Relaxed structures: Fm-3m Au(110) on I-42d AgAlSe2(101)

6 cells of Au(110) on 2 of AgAlSe2(101), with [1-10] along [010]; the film is strained by +2.8% and +0.6% in the plane and −2.0% along its normal. The learned potential PET-MAD placed the film on the substrate, for up to three pairs of terminations. DFT then relaxed up to 6 Å on each side of the interface, with the rest of the substrate held and the rest of the film rigid, and the same atoms of each slab alone.

The interface (Ag16Al16Au48Se32), relaxed in r2SCAN+rVV10:
112
Lattice="5.9761 0 0 0 12.4091 0 0 0 44.8" pbc="T T F"
Se 1.581 0.528 6.911
Se 4.569 6.733 6.911
Se 1.657 4.367 7.735
Se 4.645 10.572 7.735
Al 2.615 2.254 8.02
Al 5.603 8.458 8.02
Al 3.016 6.144 8.571
Al 0.028 12.348 8.571
Se 4.627 1.885 9.158
Se 1.639 8.09 9.158
Ag 0.173 3.979 9.864
Ag 3.161 10.183 9.864
Se 4.255 5.691 10.59
Se 1.267 11.896 10.59
Ag 3 1.404 11.178
Ag 0.012 7.609 11.178
Se 1.494 3.408 12.081
Se 4.482 9.613 12.081
Al 2.988 5.214 12.545
Al 0 11.418 12.545
Se 4.7 0.92 13.199
Se 1.712 7.125 13.199
Al 0 2.831 13.854
Al 2.988 9.036 13.854
Se 4.482 4.637 14.318
Se 1.494 10.842 14.318
Ag 2.988 0.448 15.163
Ag 0 6.653 15.163
Se 1.276 2.359 15.818
Se 4.264 8.564 15.818
Ag 2.988 4.27 16.473
Ag 0 10.475 16.473
Se 4.482 0.082 17.318
Se 1.494 6.286 17.318
Al 0 1.887 17.782
Al 2.988 8.092 17.782
Se 4.7 3.798 18.437
Se 1.712 10.003 18.437
Al 0 5.709 19.091
Al 2.988 11.914 19.091
Se 1.494 1.311 19.555
Se 4.482 7.515 19.555
Ag 2.988 3.326 20.401
Ag 0 9.531 20.401
Se 1.276 5.237 21.055
Se 4.264 11.442 21.055
Ag 0.178 0.768 21.803
Ag 3.097 7.069 21.781
Se 4.564 2.843 22.368
Se 1.533 9.081 22.502
Al 0.016 4.666 22.979
Al 3.064 10.844 23.055
Se 4.774 6.564 23.766
Se 1.715 0.254 23.899
Al 3.022 2.255 24.101
Al 0.12 8.503 24.365
Se 1.605 4.091 24.674
Se 4.543 10.256 24.859
Se 4.693 1.891 25.725
Ag 3.136 6.006 25.731
Se 1.56 8.195 26.226
Ag 5.952 12.065 26.46
Ag 2.806 12.314 26.634
Ag 5.796 4.184 26.69
Au 1.333 6.203 27.964
Au 1.378 10.181 27.961
Au 4.323 10.199 28.031
Au 1.278 1.927 28.103
Au 4.385 6.143 28.143
Au 4.189 2.03 28.185
Au 2.712 4.126 29.331
Au 2.878 8.175 29.431
Au 5.814 8.218 29.415
Au 2.771 12.251 29.441
Au 5.811 12.255 29.358
Au 5.821 4.054 29.467
Au 1.297 1.969 30.912
Au 4.269 1.984 30.886
Au 1.313 6.15 30.855
Au 4.299 6.107 30.922
Au 1.319 10.225 30.871
Au 4.31 10.251 30.873
Au 5.786 4.047 32.294
Au 2.789 4.05 32.264
Au 2.802 8.185 32.297
Au 5.795 8.185 32.287
Au 2.801 12.313 32.283
Au 5.78 12.312 32.257
Au 1.304 1.976 33.722
Au 4.292 1.976 33.722
Au 1.304 6.112 33.722
Au 4.292 6.112 33.722
Au 1.304 10.248 33.722
Au 4.292 10.248 33.722
Au 2.799 4.043 35.094
Au 5.787 4.043 35.094
Au 2.799 8.179 35.094
Au 5.787 8.179 35.094
Au 2.799 12.316 35.094
Au 5.787 12.316 35.094
Au 1.305 1.972 36.676
Au 4.293 1.972 36.676
Au 1.305 6.109 36.676
Au 4.293 6.109 36.676
Au 1.305 10.245 36.676
Au 4.293 10.245 36.676
Au 2.8 4.041 37.871
Au 5.788 4.041 37.871
Au 2.8 8.177 37.871
Au 5.788 8.177 37.871
Au 2.8 12.314 37.871
Au 5.788 12.314 37.871

The strained slab of Fm-3m Au(110) alone (Au48), relaxed in r2SCAN+rVV10:
48
Lattice="5.9761 0 0 0 12.4091 0 0 0 23.04" pbc="T T F"
Au 1.309 1.973 6.641
Au 4.297 1.973 6.641
Au 1.309 6.11 6.641
Au 4.297 6.11 6.641
Au 1.309 10.246 6.641
Au 4.297 10.246 6.641
Au 2.802 4.041 7.838
Au 5.79 4.041 7.838
Au 2.802 8.178 7.838
Au 5.79 8.178 7.838
Au 2.802 12.314 7.838
Au 5.79 12.314 7.838
Au 1.307 1.973 9.419
Au 4.295 1.973 9.419
Au 1.307 6.109 9.419
Au 4.295 6.109 9.419
Au 1.307 10.245 9.419
Au 4.295 10.245 9.419
Au 2.8 4.041 10.784
Au 5.788 4.041 10.784
Au 2.8 8.178 10.784
Au 5.788 8.178 10.784
Au 2.8 12.314 10.784
Au 5.788 12.314 10.784
Au 1.305 1.973 12.251
Au 4.293 1.973 12.251
Au 1.305 6.11 12.251
Au 4.293 6.11 12.251
Au 1.305 10.246 12.251
Au 4.293 10.246 12.251
Au 2.8 4.04 13.623
Au 5.788 4.04 13.623
Au 2.8 8.177 13.623
Au 5.788 8.177 13.623
Au 2.8 12.313 13.623
Au 5.788 12.313 13.623
Au 1.306 1.97 15.205
Au 4.294 1.97 15.205
Au 1.306 6.106 15.205
Au 4.294 6.106 15.205
Au 1.306 10.243 15.205
Au 4.294 10.243 15.205
Au 2.801 4.039 16.399
Au 5.79 4.039 16.399
Au 2.801 8.175 16.399
Au 5.79 8.175 16.399
Au 2.801 12.311 16.399
Au 5.79 12.311 16.399

The interface (Ag16Al16Au48Se32), relaxed in r2SCAN+rVV10:
112
Lattice="5.9761 0 0 0 12.4091 0 0 0 44.8" pbc="T T F"
Se 3.868 2.917 6.819
Se 0.88 9.122 6.819
Ag 5.735 1.438 7.415
Ag 2.747 7.642 7.415
Ag 5.642 4.197 8.192
Ag 2.654 10.402 8.192
Se 1.631 0.427 8.68
Se 4.619 6.631 8.68
Al 3.069 2.38 8.963
Al 0.081 8.584 8.963
Se 1.736 4.245 9.742
Se 4.724 10.45 9.742
Al 2.989 6.187 10.387
Al 0.001 12.392 10.387
Se 4.474 1.778 10.842
Se 1.486 7.982 10.842
Ag 0 3.775 11.687
Ag 2.988 9.979 11.687
Se 4.264 5.686 12.342
Se 1.276 11.89 12.342
Ag 2.988 1.392 12.997
Ag 0 7.597 12.997
Se 1.494 3.408 13.842
Se 4.482 9.613 13.842
Al 2.988 5.214 14.306
Al 0 11.418 14.306
Se 4.7 0.92 14.961
Se 1.712 7.125 14.961
Al 0 2.831 15.615
Al 2.988 9.036 15.615
Se 4.482 4.637 16.079
Se 1.494 10.842 16.079
Ag 2.988 0.448 16.925
Ag 0 6.653 16.925
Se 1.276 2.359 17.579
Se 4.264 8.564 17.579
Ag 2.988 4.27 18.234
Ag 0 10.475 18.234
Se 4.482 0.082 19.08
Se 1.494 6.286 19.08
Al 0 1.887 19.544
Al 2.988 8.092 19.544
Se 4.7 3.798 20.198
Se 1.712 10.003 20.198
Al 0 5.709 20.853
Al 2.988 11.914 20.853
Se 1.494 1.311 21.317
Se 4.482 7.515 21.317
Ag 3.006 3.335 22.215
Ag 0.042 9.512 22.215
Se 1.323 5.308 22.779
Se 4.236 11.401 22.794
Ag 0.051 0.81 23.441
Ag 3.311 6.964 23.666
Se 4.624 2.864 24.271
Se 1.624 8.965 24.265
Al 0.092 4.706 24.732
Al 2.922 10.9 24.744
Se 1.693 0.438 25.475
Se 4.886 6.549 25.771
Se 1.996 4.286 26.101
Al 3.253 2.189 26.158
Al 0.195 8.632 26.175
Se 4.809 10.679 26.167
Au 1.462 1.014 28.097
Au 4.47 1.139 28.052
Au 4.522 5.287 28.15
Au 1.471 9.282 28.188
Au 4.356 9.319 28.243
Au 1.489 5.285 28.314
Au 0.001 3.131 29.429
Au 3.034 3.152 29.431
Au 5.961 7.314 29.54
Au 2.932 11.426 29.515
Au 5.937 11.467 29.5
Au 2.998 7.291 29.574
Au 1.489 1.137 30.906
Au 4.487 5.17 30.948
Au 4.482 1.081 30.956
Au 1.486 5.235 31.024
Au 1.482 9.389 31.019
Au 4.47 9.383 31.009
Au 2.983 3.146 32.351
Au 5.975 3.145 32.369
Au 2.993 7.29 32.407
Au 5.955 7.29 32.387
Au 2.974 11.47 32.38
Au 5.975 11.455 32.379
Au 1.491 1.095 33.821
Au 4.479 1.095 33.821
Au 1.491 5.231 33.821
Au 4.479 5.231 33.821
Au 1.491 9.367 33.821
Au 4.479 9.367 33.821
Au 2.987 3.162 35.192
Au 5.975 3.162 35.192
Au 2.987 7.298 35.192
Au 5.975 7.298 35.192
Au 2.987 11.435 35.192
Au 5.975 11.435 35.192
Au 1.493 1.091 36.775
Au 4.481 1.091 36.775
Au 1.493 5.228 36.775
Au 4.481 5.228 36.775
Au 1.493 9.364 36.775
Au 4.481 9.364 36.775
Au 0 3.16 37.969
Au 2.988 3.16 37.969
Au 0 7.296 37.969
Au 2.988 7.296 37.969
Au 0 11.433 37.969
Au 2.988 11.433 37.969
